Relaxed structures from a DFT study of these cases:
- a Si dangling bond (backed by one Ge, one O and one Si) with added S near the interface of HfO2/SiO2 on Si0.75Ge0.25(001) strained to Si
- a Si dangling bond (backed by one Ge, one O and one Si) near the interface of HfO2/SiO2 on Si0.75Ge0.25(001) strained to Si

They can include metastable forms and reference structures, such as a clean host or a free molecule. Learned potentials proposed many of the starting structures, and made any amorphous part.

A periodic cell (Ge22H3Hf33O130SSi100, charge +1), relaxed in r2SCAN:
289
Lattice="10.8885 0 0 0 10.8885 0 1.0626 -0.3853 38.1647" pbc="T T T"
O 2.853 2.762 0.095
O 8.323 8.133 0.146
Si 4.058 3.861 0.218
Si 9.486 9.27 0.197
Si 1.603 1.744 0.322
Si 2.009 7.055 0.286
Si 4.085 9.386 0.273
Si 7.218 6.974 0.401
Si 7.514 1.802 0.479
Si 9.157 3.57 0.481
Ge 2.841 0.053 1.535
Si 0.257 8.138 1.492
Si 8.526 0.051 1.629
Si 5.69 2.774 1.602
Si 3.082 5.505 1.633
Ge 5.599 8.175 1.626
Ge 8.32 5.385 1.735
Ge 0.076 2.746 1.761
Si 4.309 1.372 2.929
Ge 1.569 4.204 2.984
Si 9.828 6.789 2.956
Si 1.533 9.517 2.962
Ge 7.031 9.611 2.959
Si 6.928 4.086 3.13
Si 4.347 6.801 3.104
Si 9.776 1.288 3.171
Ge 2.944 2.733 4.345
Ge 8.414 8.157 4.336
Si 5.627 0.037 4.364
Si 8.356 2.706 4.422
Si 0.222 5.502 4.425
Si 2.924 8.194 4.361
Si 5.663 5.467 4.508
Si 0.271 10.836 4.461
Si 6.99 1.356 5.749
Si 1.6 1.364 5.789
Si 4.273 4.095 5.777
Si 9.745 4.097 5.761
Si 1.597 6.835 5.75
Si 7.054 6.827 5.813
Si 4.298 9.544 5.756
Si 9.756 9.509 5.764
Ge 8.372 -0.009 7.131
Si 0.222 2.74 7.134
Ge 5.622 2.704 7.136
Ge 11.08 8.12 7.146
Si 2.977 0.037 7.15
Ge 2.945 5.475 7.173
Si 8.418 5.464 7.159
Si 5.669 8.19 7.153
Si 9.747 1.386 8.497
Si 1.556 4.1 8.533
Ge 7.002 4.116 8.53
Ge 1.583 9.538 8.503
Si 4.3 1.362 8.578
Si 4.363 6.817 8.566
Si 9.734 6.783 8.586
Si 7.014 9.524 8.553
Si 11.052 -0.004 9.837
Si 5.694 0.014 9.924
Ge 8.351 2.691 9.937
Si 2.957 2.794 9.888
Si 11.107 5.435 9.939
Ge 2.973 8.168 9.945
Si 8.374 8.166 9.93
Si 5.694 5.467 9.988
Si 1.595 1.326 11.076
Si 9.737 4.071 11.271
Si 1.558 6.806 11.313
Si 4.402 9.526 11.283
Si 9.684 9.585 11.276
Si 6.988 1.34 11.387
Si 4.303 4.128 11.353
Si 7.083 6.814 11.365
Ge 2.995 0.086 12.501
Ge 11.025 2.509 12.463
Si 11.112 8.274 12.581
Si 5.649 2.742 12.746
Si 2.967 5.554 12.714
Si 8.306 -0.055 12.77
Ge 8.467 5.404 12.814
Ge 5.688 8.151 12.767
Ge 1.601 3.908 13.728
Si 1.652 9.613 13.869
Si 4.284 1.342 14.075
Si 9.732 1.255 14.057
Si 9.794 7.117 14.126
Si 6.949 4.083 14.19
Si 4.213 6.92 14.222
Ge 6.978 9.544 14.353
Si 10.858 4.863 15.022
Si 0.52 0.153 15.305
Si 2.62 2.46 15.253
Si 8.59 2.834 15.324
Si 3.236 8.793 15.39
Si 5.023 10.451 15.425
Si 5.82 5.765 15.468
S 0.506 6.737 15.636
Si 8.183 7.908 15.679
O 1.531 1.361 15.761
O 9.71 4.016 15.76
O 7.08 6.729 15.861
O 3.012 3.337 16.551
O 8.123 2.094 16.691
O 11.148 10.221 16.697
H 5.302 -0.005 16.823
O 5.093 5.449 16.885
O 2.471 8.704 16.867
O 8.833 8.119 17.165
Si 1.239 9.388 17.718
O 6.437 3.55 17.973
Si 2.544 3.42 18.11
Si 7.811 2.708 18.172
O 1.02 4.042 18.155
O 9.976 5.935 18.195
Si 5.294 4.657 18.279
Si 9.742 7.526 18.398
O 11.177 8.283 18.419
O 9.188 3.48 18.59
O 2.616 1.944 18.728
O 3.792 4.242 18.767
Si 10.456 4.505 18.81
O 1.911 10.317 18.846
O 7.384 1.544 19.175
O 5.95 5.551 19.449
Si 2.028 0.805 19.704
O 8.954 7.77 19.813
O 11.418 1.325 20.07
O 6.641 10.082 20.158
Si 7.502 0.556 20.443
O 10.709 4.685 20.376
O 9.104 0.28 20.585
O 2.911 0.608 21.03
Si 6.38 5.187 20.977
Si 10.356 1.05 21.235
O 7.822 4.521 21.227
Si 9.168 8.007 21.41
Hf 5.976 8.81 21.498
O 5.266 4.162 21.595
O 6.381 6.667 21.662
O 10.349 8.962 21.748
O 7.063 1.211 21.838
O 3.232 5.759 21.821
Hf 9.7 4.468 22.011
O 4.124 8.229 22.016
O 9.994 2.425 22.085
O 9.297 6.584 22.236
O 7.837 8.587 22.245
O 2.84 3.144 22.331
O 1.528 7.7 22.308
Si 3.872 4.371 22.358
O 11.011 0.285 22.504
Si 2.993 7.189 22.527
O 5.356 10.29 22.751
Hf 3.138 1.038 22.959
O 11.281 4.821 23.306
Hf 0.675 9.236 23.292
O 2.566 9.959 23.443
Hf 7.565 6.647 23.508
Hf 6.558 0.846 23.726
O 4.886 1.965 23.761
O 1.573 1.811 23.894
O 3.822 4.61 24.012
O 6.455 5.014 23.974
Hf 10.416 1.536 24.14
O 8.846 4.863 24.108
O 8.39 1.976 24.186
O 3.329 7.217 24.201
O 5.859 7.624 24.191
Hf 1.831 3.827 24.338
Hf 4.411 9.201 24.303
O 11.448 7.824 24.822
Hf 10.415 6.029 24.904
O 10.625 10.593 24.9
O 8.72 7.451 24.955
Hf 5.023 5.926 25.144
O 6.201 10.14 25.066
O 3.699 0.331 25.221
Hf 7.483 3.607 25.176
O 10.985 3.078 25.421
O 1.367 5.478 25.63
O 6.561 1.668 25.723
Hf 4.525 2.197 25.9
O 2.7 3.009 26.06
O 5.57 4.012 26.083
Hf 2.139 7.313 26.175
O 3.699 8.768 26.2
O 6.688 6.265 26.477
O 3.744 6.022 26.667
O 8.586 9.765 26.689
O 9.776 5.987 26.775
Hf 6.799 -0.258 26.934
O 1.439 0.771 27.011
Hf 8.283 7.582 26.953
O 1.262 9.113 27.033
Hf 10.504 10.414 26.956
O 7.981 3.75 27.065
Hf 3 10.468 27.075
O 9.909 1.449 27.187
Hf 0.923 2.71 27.322
O 4.675 0.875 27.519
O 6.485 8.796 27.721
Hf 6.494 4.907 28.05
O 1.927 6.894 28.234
O 9.956 7.937 28.188
O 7.255 1.121 28.358
O 10.375 3.905 28.365
Hf 8.862 2.486 28.538
O 2.229 3.78 28.481
O 4.893 3.647 28.599
Hf 3.36 5.464 28.652
O 8.005 6.165 28.708
Hf 9.938 5.845 28.917
O 5.209 6.371 29.006
O 2.751 9.711 29.031
O 10.604 10.327 29.037
Hf 0.817 8.503 29.142
Hf 5.586 1.871 29.365
O 0.911 1.858 29.508
O 7.285 3.463 29.562
Hf 5.757 8.309 29.554
O 5.398 10.462 29.813
O 3.72 1.493 30.06
O 11.054 6.926 30.279
O 9.263 1.872 30.434
Hf 2.346 2.955 30.36
O 2.898 5.099 30.54
O 7.373 8.185 30.533
Hf 10.887 0.481 30.747
Hf 3.598 10.347 30.679
O 9.523 4.657 30.897
O 4.39 8.452 31.049
O 0.902 9.351 31.049
O 5.84 2.494 31.397
Hf 7.915 3.232 31.553
O 1.935 0.846 31.762
O 1.043 3.678 31.809
Si 10.564 4.492 32.113
Si 7.698 8.393 32.101
O 3.489 3.367 32.233
O 7.063 4.918 32.233
Hf 11.149 7.855 32.299
O 9.868 0.084 32.438
O 2.379 7.2 32.42
O 9.158 7.834 32.375
O 7.446 9.943 32.466
Hf 2.5 5.172 32.614
Si 4.82 2.588 32.671
O 7.792 1.697 32.794
O 11.22 5.8 32.784
O 6.485 7.581 32.919
O 3.202 9.825 32.858
O 4.252 1.105 33.047
Si 8.393 0.235 33.077
Si 2.739 0.463 33.147
O 4.711 5.929 33.1
Hf 4.042 7.938 33.117
O 9.745 3.571 33.212
Si 6.361 5.927 33.246
O 5.432 3.307 34.004
O 11.195 8.705 34.094
O 1.916 0.767 34.467
O 2.422 5.171 34.58
O 8.25 0.046 34.702
O 7.174 5.826 34.662
Si 9.968 3.418 34.87
O 3.404 7.589 34.979
O 11.495 2.871 35.216
O 8.78 2.491 35.422
O 9.63 4.897 35.418
O 9.252 7.455 35.407
O 3.478 2.532 35.491
Si 5.105 2.784 35.526
Si 10.752 8.12 35.52
Si 1.946 1.951 35.581
Si 8.482 6.044 35.61
Si 2.428 6.424 35.596
Si 7.795 1.223 35.707
O 6.182 1.552 35.672
O 11.812 6.958 35.897
O 5.443 3.78 36.781
O 10.811 9.2 36.77
O 1.854 1.26 37.049
O 2.845 5.847 37.067
O 7.875 5.964 37.119
O 8.118 0.755 37.215
H 5.805 9.575 37.236
H 10.727 3.634 37.337
O 4.03 7.904 37.971

A periodic cell (Ge22H3Hf33O130SSi100, charge +1), relaxed in r2SCAN:
289
Lattice="10.8885 0 0 0 10.8885 0 1.0626 -0.3853 38.1647" pbc="T T T"
O 2.843 2.764 0.105
Si 4.047 3.863 0.212
O 8.311 8.134 0.154
Si 9.475 9.27 0.188
Si 1.589 1.75 0.315
Si 1.996 7.051 0.275
Si 4.07 9.388 0.263
Si 7.204 6.976 0.389
Si 7.501 1.8 0.468
Si 9.144 3.569 0.47
Ge 2.824 0.052 1.533
Si 0.245 8.135 1.491
Si 8.512 0.052 1.628
Si 5.679 2.773 1.601
Si 3.066 5.504 1.634
Ge 5.585 8.179 1.624
Ge 8.302 5.38 1.728
Ge 0.06 2.751 1.764
Si 4.292 1.371 2.918
Si 9.808 6.783 2.941
Ge 1.554 4.208 2.981
Si 1.516 9.518 2.958
Ge 7.017 9.611 2.952
Si 6.912 4.087 3.127
Si 4.331 6.804 3.098
Si 9.76 1.29 3.168
Ge 2.928 2.728 4.349
Ge 8.398 8.152 4.338
Si 5.608 0.036 4.365
Si 8.341 2.709 4.425
Si 0.192 5.499 4.428
Si 2.906 8.194 4.362
Si 5.644 5.468 4.508
Si 0.254 10.836 4.463
Si 6.969 1.358 5.74
Si 1.561 6.843 5.739
Si 1.584 1.36 5.791
Si 4.251 4.096 5.769
Si 9.73 4.089 5.771
Si 7.038 6.824 5.81
Si 4.282 9.541 5.753
Si 9.735 9.507 5.759
Ge 8.344 -0.014 7.131
Ge 5.602 2.705 7.14
Si 2.963 0.032 7.159
Si 0.206 2.723 7.155
Ge 2.895 5.467 7.157
Si 8.405 5.465 7.165
Ge 11.062 8.136 7.167
Si 5.652 8.188 7.159
Si 9.727 1.354 8.504
Si 1.537 4.091 8.546
Ge 6.99 4.109 8.52
Si 4.306 6.812 8.523
Ge 1.57 9.551 8.525
Si 4.287 1.356 8.579
Si 9.717 6.788 8.593
Si 6.998 9.524 8.56
Si 5.675 0.011 9.945
Si 11.027 -0.015 9.902
Ge 8.338 2.675 9.937
Si 2.947 2.781 9.906
Si 5.623 5.459 9.933
Si 8.356 8.172 9.947
Si 11.089 5.433 9.955
Ge 2.953 8.158 9.957
Si 1.563 1.355 11.111
Si 9.682 4.084 11.259
Si 1.557 6.789 11.326
Si 6.963 6.822 11.269
Si 4.364 9.531 11.292
Si 6.99 1.327 11.396
Si 4.311 4.108 11.353
Si 9.697 9.53 11.35
Ge 2.931 0.068 12.542
Ge 11.037 2.61 12.534
Ge 8.301 5.445 12.685
Si 2.981 5.528 12.715
Si 11.09 8.157 12.692
Si 8.333 -0.04 12.8
Si 5.661 2.727 12.773
Ge 5.664 8.149 12.776
Ge 1.574 4.011 13.81
Si 1.627 9.554 13.916
Si 9.717 6.803 14.028
Si 4.283 1.316 14.062
Si 9.759 1.298 14.075
Si 6.982 4.091 14.183
Si 4.195 6.905 14.236
Ge 7.041 9.494 14.33
Si 10.975 5.22 15.213
Si 0.525 0.149 15.334
Si 2.623 2.488 15.255
Si 8.74 2.975 15.351
Si 3.255 8.787 15.414
Si 5.076 10.423 15.405
Si 5.823 5.751 15.476
Si 8.277 7.79 15.645
O 1.552 1.357 15.728
O 9.88 4.098 15.776
O 7.065 6.736 15.878
S 1.518 6.222 16.229
O 3.067 3.269 16.588
O 8.204 2.199 16.677
O 11.171 10.247 16.744
H 5.36 -0.007 16.794
O 5.107 5.417 16.889
O 2.576 8.858 16.921
O 8.936 8.041 17.116
Si 1.272 9.402 17.753
O 6.479 3.558 18.012
Si 2.591 3.363 18.143
Si 7.856 2.72 18.181
O 10.038 5.885 18.175
O 1.052 3.893 18.279
Si 5.313 4.646 18.293
Si 9.817 7.475 18.382
O 11.231 8.258 18.414
O 2.715 1.879 18.749
O 9.22 3.462 18.674
O 3.827 4.208 18.797
Si 10.51 4.47 18.842
O 1.88 10.293 18.945
O 7.416 1.509 19.128
O 5.955 5.564 19.457
Si 2.064 0.799 19.745
O 9.011 7.73 19.793
O 0.585 1.378 20.107
O 6.679 10.075 20.146
Si 7.536 0.554 20.42
O 10.731 4.737 20.405
O 9.143 0.3 20.57
Si 6.384 5.194 20.981
O 2.943 0.598 21.074
Si 10.385 1.071 21.236
O 7.828 4.538 21.249
Si 9.197 7.998 21.389
Hf 5.996 8.813 21.483
O 5.277 4.162 21.604
O 6.377 6.671 21.671
O 10.364 8.968 21.738
O 7.089 1.209 21.818
O 3.25 5.766 21.828
Hf 9.711 4.479 22.014
O 4.143 8.242 22.048
O 10.008 2.436 22.098
O 9.321 6.592 22.248
O 7.856 8.579 22.215
O 2.844 3.153 22.348
O 1.543 7.706 22.312
Si 3.883 4.375 22.365
O 11.023 0.293 22.508
Si 3.007 7.194 22.533
O 5.389 10.289 22.744
Hf 3.145 1.048 22.988
O 11.291 4.834 23.317
Hf 0.684 9.243 23.286
Hf 7.578 6.65 23.499
O 2.575 9.962 23.461
Hf 6.574 0.858 23.708
O 4.906 1.976 23.759
O 1.574 1.824 23.909
O 3.834 4.615 24.02
O 6.465 5.021 23.982
Hf 10.422 1.546 24.138
O 8.855 4.873 24.117
O 8.396 1.989 24.183
O 3.34 7.217 24.209
O 5.876 7.627 24.201
Hf 1.839 3.84 24.343
Hf 4.431 9.2 24.287
O 11.457 7.834 24.821
Hf 10.425 6.041 24.903
O 10.626 10.601 24.899
O 8.725 7.46 24.955
Hf 5.035 5.935 25.147
O 6.211 10.155 25.058
O 3.707 0.354 25.218
Hf 7.495 3.616 25.177
O 10.987 3.09 25.427
O 1.374 5.489 25.64
O 6.573 1.676 25.724
Hf 4.54 2.211 25.898
O 2.71 3.017 26.066
O 5.583 4.023 26.093
Hf 2.15 7.326 26.169
O 3.71 8.783 26.191
O 6.694 6.275 26.487
O 3.755 6.033 26.672
O 8.593 9.77 26.689
O 9.779 5.995 26.776
Hf 6.808 -0.246 26.923
Hf 8.288 7.59 26.949
Hf 10.511 10.42 26.949
O 1.443 0.78 27.01
O 1.271 9.122 27.03
O 7.988 3.759 27.071
Hf 3.01 10.48 27.063
O 9.913 1.455 27.187
Hf 0.928 2.719 27.316
O 4.682 0.887 27.519
O 6.486 8.811 27.719
Hf 6.499 4.915 28.052
O 1.935 6.905 28.234
O 9.964 7.945 28.186
O 7.259 1.127 28.36
O 10.379 3.911 28.368
Hf 8.866 2.493 28.534
O 2.23 3.791 28.482
O 4.895 3.656 28.604
Hf 3.365 5.473 28.647
O 8.012 6.17 28.714
Hf 9.943 5.853 28.91
O 5.212 6.381 29.011
O 2.759 9.719 29.023
O 10.61 10.334 29.035
Hf 0.824 8.511 29.134
Hf 5.589 1.875 29.36
O 0.914 1.864 29.51
Hf 5.757 8.32 29.546
O 7.286 3.464 29.564
O 5.398 10.472 29.818
O 3.721 1.5 30.062
O 11.057 6.936 30.279
O 9.265 1.878 30.436
Hf 2.349 2.964 30.355
O 2.899 5.11 30.541
O 7.373 8.197 30.527
Hf 10.889 0.488 30.741
Hf 3.595 10.354 30.673
O 9.522 4.661 30.9
O 4.391 8.459 31.05
O 0.913 9.358 31.046
O 5.843 2.494 31.399
Hf 7.918 3.235 31.546
O 1.938 0.852 31.764
O 1.045 3.686 31.809
Si 10.565 4.499 32.112
Si 7.697 8.402 32.094
O 3.49 3.375 32.231
O 7.063 4.921 32.229
Hf 11.149 7.862 32.285
O 9.87 0.085 32.436
O 2.377 7.208 32.42
O 9.157 7.843 32.374
O 7.444 9.95 32.465
Hf 2.5 5.179 32.603
Si 4.821 2.594 32.667
O 7.797 1.705 32.801
O 11.219 5.808 32.784
O 6.486 7.587 32.913
O 3.206 9.832 32.863
Si 8.396 0.24 33.071
Si 2.74 0.469 33.146
O 4.251 1.117 33.061
O 4.71 5.936 33.096
Hf 4.042 7.946 33.107
O 9.748 3.576 33.215
Si 6.359 5.933 33.236
O 5.429 3.317 34.003
O 11.196 8.709 34.09
O 1.914 0.772 34.467
O 2.421 5.172 34.575
O 8.252 0.048 34.699
O 7.171 5.831 34.655
Si 9.966 3.423 34.867
O 3.406 7.592 34.979
O 11.492 2.878 35.222
O 8.781 2.494 35.429
O 9.625 4.899 35.424
O 9.251 7.457 35.408
O 3.476 2.536 35.5
Si 5.102 2.789 35.519
Si 10.753 8.121 35.51
Si 1.942 1.958 35.575
Si 8.477 6.047 35.599
Si 2.428 6.427 35.584
Si 7.792 1.226 35.697
O 6.181 1.558 35.672
O 11.814 6.964 35.9
O 5.436 3.782 36.782
O 10.803 9.2 36.767
O 1.843 1.267 37.047
O 2.84 5.843 37.06
O 7.862 5.97 37.11
O 8.107 0.751 37.209
H 5.786 9.578 37.225
H 10.723 3.641 37.334
O 4.019 7.902 37.973

A periodic cell (Ge22H3Hf33O130SSi100, net moment 1 μB), relaxed in r2SCAN:
289
Lattice="10.8885 0 0 0 10.8885 0 1.0626 -0.3853 38.1647" pbc="T T T"
O 2.84 2.759 0.078
O 8.308 8.13 0.127
Si 4.044 3.859 0.218
Si 9.472 9.267 0.195
Si 1.589 1.744 0.319
Si 1.994 7.052 0.285
Si 4.066 9.383 0.27
Si 7.2 6.976 0.394
Si 7.497 1.797 0.478
Si 9.138 3.565 0.477
Ge 2.822 0.05 1.531
Si 0.24 8.132 1.491
Si 8.509 0.046 1.628
Si 5.673 2.769 1.601
Si 3.064 5.5 1.631
Ge 5.583 8.174 1.622
Ge 8.297 5.382 1.724
Ge 0.061 2.747 1.757
Si 4.289 1.367 2.925
Si 9.803 6.781 2.948
Ge 1.552 4.203 2.985
Si 1.515 9.515 2.96
Ge 7.015 9.607 2.958
Si 6.911 4.084 3.126
Si 4.331 6.799 3.101
Si 9.761 1.286 3.166
Ge 2.926 2.726 4.345
Ge 8.396 8.15 4.335
Si 5.607 0.033 4.361
Si 8.341 2.705 4.419
Si 0.195 5.498 4.422
Si 2.906 8.191 4.36
Si 5.644 5.464 4.505
Si 0.253 10.833 4.46
Si 6.969 1.357 5.74
Si 1.559 6.842 5.74
Si 1.584 1.357 5.791
Si 4.25 4.094 5.771
Si 9.731 4.087 5.768
Si 7.037 6.822 5.812
Si 4.281 9.539 5.755
Si 9.734 9.506 5.762
Ge 8.345 -0.012 7.124
Si 0.205 2.721 7.149
Ge 5.603 2.704 7.132
Ge 2.895 5.468 7.149
Si 2.962 0.031 7.154
Si 8.406 5.463 7.159
Ge 11.062 8.133 7.159
Si 5.651 8.186 7.155
Si 9.728 1.354 8.506
Si 1.538 4.091 8.541
Ge 6.992 4.107 8.519
Si 4.305 6.81 8.524
Ge 1.568 9.549 8.524
Si 4.287 1.357 8.577
Si 9.718 6.786 8.591
Si 7 9.524 8.556
Si 5.677 0.011 9.934
Si 11.029 -0.017 9.891
Ge 8.342 2.678 9.928
Si 2.946 2.781 9.897
Si 11.089 5.431 9.945
Si 5.623 5.457 9.92
Ge 2.954 8.158 9.948
Si 8.356 8.172 9.937
Si 1.558 1.36 11.109
Si 4.311 4.109 11.345
Si 9.686 4.086 11.26
Si 1.558 6.789 11.321
Si 6.963 6.819 11.264
Si 4.364 9.536 11.289
Si 9.698 9.53 11.344
Si 6.993 1.328 11.388
Ge 2.935 0.073 12.521
Ge 11.036 2.613 12.519
Ge 8.303 5.449 12.664
Si 2.982 5.527 12.703
Si 11.092 8.158 12.682
Si 8.334 -0.039 12.789
Si 5.66 2.725 12.758
Ge 5.664 8.152 12.757
Ge 1.578 4.011 13.812
Si 1.631 9.56 13.904
Si 9.715 6.807 14.025
Si 4.284 1.316 14.055
Si 9.758 1.303 14.069
Si 6.983 4.094 14.166
Si 4.201 6.906 14.222
Ge 7.042 9.495 14.325
Si 2.631 2.48 15.238
Si 10.962 5.218 15.188
Si 0.528 0.153 15.314
Si 8.736 2.98 15.33
Si 3.26 8.786 15.393
Si 5.073 10.417 15.388
Si 5.827 5.751 15.454
Si 8.269 7.796 15.625
O 1.556 1.355 15.73
O 9.872 4.1 15.782
O 7.06 6.737 15.883
S 1.516 6.195 16.23
O 3.076 3.253 16.584
O 8.194 2.21 16.666
O 11.169 10.251 16.733
H 5.345 -0.013 16.781
O 5.117 5.402 16.875
O 2.575 8.851 16.907
O 8.928 8.042 17.107
Si 1.271 9.402 17.727
O 6.472 3.549 18.046
Si 2.592 3.361 18.128
Si 7.857 2.717 18.168
O 10.034 5.887 18.18
O 1.05 3.883 18.28
Si 5.307 4.646 18.28
Si 9.815 7.481 18.362
O 11.228 8.263 18.404
O 9.218 3.46 18.678
O 2.719 1.884 18.759
O 3.821 4.214 18.792
Si 10.509 4.468 18.826
O 1.879 10.289 18.932
O 7.437 1.495 19.116
O 5.942 5.571 19.452
Si 2.06 0.792 19.729
O 9.014 7.735 19.786
O 0.579 1.368 20.099
O 6.676 10.073 20.143
Si 7.537 0.552 20.412
O 10.729 4.731 20.397
O 9.139 0.286 20.588
Si 6.375 5.191 20.968
O 2.931 0.589 21.07
Si 10.386 1.064 21.232
O 7.821 4.54 21.25
Si 9.195 7.994 21.38
Hf 5.993 8.806 21.468
O 5.272 4.159 21.6
O 6.367 6.665 21.67
O 10.355 8.965 21.75
O 7.079 1.213 21.807
O 3.245 5.764 21.826
Hf 9.71 4.476 21.997
O 10.008 2.43 22.095
O 4.14 8.24 22.054
O 9.319 6.588 22.243
O 7.85 8.57 22.207
O 2.837 3.151 22.344
O 1.54 7.704 22.312
Si 3.878 4.372 22.358
O 11.031 0.292 22.506
Si 3.003 7.191 22.532
O 5.393 10.279 22.736
Hf 3.136 1.044 22.976
O 11.285 4.829 23.313
Hf 0.681 9.242 23.285
Hf 7.574 6.641 23.488
O 2.574 9.959 23.461
Hf 6.57 0.856 23.695
O 4.899 1.969 23.749
O 1.572 1.822 23.909
O 3.831 4.609 24.016
O 6.461 5.014 23.979
Hf 10.42 1.545 24.131
O 8.85 4.87 24.115
O 8.393 1.984 24.177
O 3.336 7.211 24.209
O 5.873 7.619 24.202
Hf 1.835 3.837 24.338
Hf 4.432 9.194 24.279
O 11.452 7.833 24.821
Hf 10.42 6.038 24.896
O 8.718 7.456 24.948
O 10.621 10.6 24.896
Hf 5.032 5.93 25.144
O 6.209 10.152 25.051
O 3.705 0.35 25.217
Hf 7.493 3.612 25.172
O 10.984 3.086 25.424
O 1.369 5.487 25.635
O 6.569 1.673 25.714
Hf 4.535 2.206 25.888
O 2.707 3.016 26.062
O 5.58 4.018 26.091
Hf 2.148 7.323 26.166
O 3.707 8.78 26.186
O 6.69 6.273 26.485
O 3.751 6.029 26.668
O 8.59 9.768 26.683
O 9.775 5.995 26.77
Hf 6.805 -0.245 26.915
Hf 8.285 7.587 26.942
Hf 10.509 10.418 26.947
O 1.442 0.776 27.005
O 1.27 9.12 27.027
O 7.986 3.757 27.066
Hf 3.008 10.477 27.059
O 9.911 1.451 27.186
Hf 0.927 2.716 27.313
O 4.68 0.886 27.514
O 6.481 8.813 27.714
Hf 6.497 4.913 28.049
O 1.935 6.906 28.23
O 9.962 7.945 28.179
O 7.256 1.128 28.353
O 10.378 3.911 28.362
Hf 8.865 2.492 28.532
O 2.227 3.791 28.477
O 4.892 3.66 28.606
Hf 3.365 5.472 28.647
O 8.01 6.169 28.709
Hf 9.941 5.852 28.907
O 5.211 6.382 29.007
O 2.758 9.72 29.022
O 10.608 10.333 29.032
Hf 0.822 8.509 29.133
Hf 5.587 1.875 29.359
O 0.913 1.864 29.504
Hf 5.753 8.322 29.543
O 7.286 3.464 29.56
O 5.398 10.478 29.818
O 3.717 1.502 30.053
O 11.056 6.933 30.271
O 9.266 1.877 30.43
Hf 2.347 2.965 30.353
O 2.896 5.108 30.537
O 7.37 8.197 30.521
Hf 10.888 0.487 30.739
Hf 3.595 10.356 30.673
O 9.522 4.662 30.892
O 4.388 8.462 31.043
O 0.908 9.357 31.043
O 5.839 2.498 31.394
Hf 7.916 3.236 31.547
O 1.935 0.85 31.756
O 1.041 3.683 31.804
Si 10.562 4.497 32.108
Si 7.696 8.398 32.089
O 3.487 3.373 32.226
O 7.059 4.923 32.221
Hf 11.149 7.862 32.291
O 9.867 0.085 32.43
O 2.376 7.206 32.414
O 9.156 7.838 32.36
O 7.445 9.946 32.459
Hf 2.498 5.177 32.607
Si 4.818 2.594 32.666
O 7.792 1.699 32.785
O 11.218 5.806 32.778
O 6.484 7.585 32.906
O 3.2 9.83 32.856
O 4.249 1.111 33.042
Si 8.393 0.238 33.07
Si 2.736 0.468 33.142
O 4.708 5.935 33.089
Hf 4.038 7.943 33.11
O 9.742 3.576 33.206
Si 6.357 5.931 33.235
O 5.427 3.314 33.999
O 11.185 8.712 34.086
O 1.91 0.772 34.459
O 2.423 5.175 34.571
O 7.169 5.829 34.649
O 8.247 0.05 34.694
Si 9.962 3.422 34.866
O 3.401 7.591 34.971
O 11.49 2.876 35.206
O 8.773 2.493 35.411
O 9.622 4.901 35.41
O 9.244 7.457 35.392
O 3.472 2.535 35.479
Si 5.099 2.788 35.523
Si 10.745 8.124 35.513
Si 1.94 1.955 35.577
Si 8.473 6.048 35.603
Si 2.423 6.427 35.59
Si 7.788 1.225 35.702
O 6.176 1.554 35.659
O 11.805 6.96 35.878
O 5.435 3.78 36.778
O 10.803 9.198 36.765
O 1.844 1.262 37.04
O 2.832 5.848 37.06
O 7.859 5.97 37.106
O 8.109 0.755 37.206
H 5.783 9.57 37.229
H 10.703 3.62 37.327
O 4.015 7.899 37.963
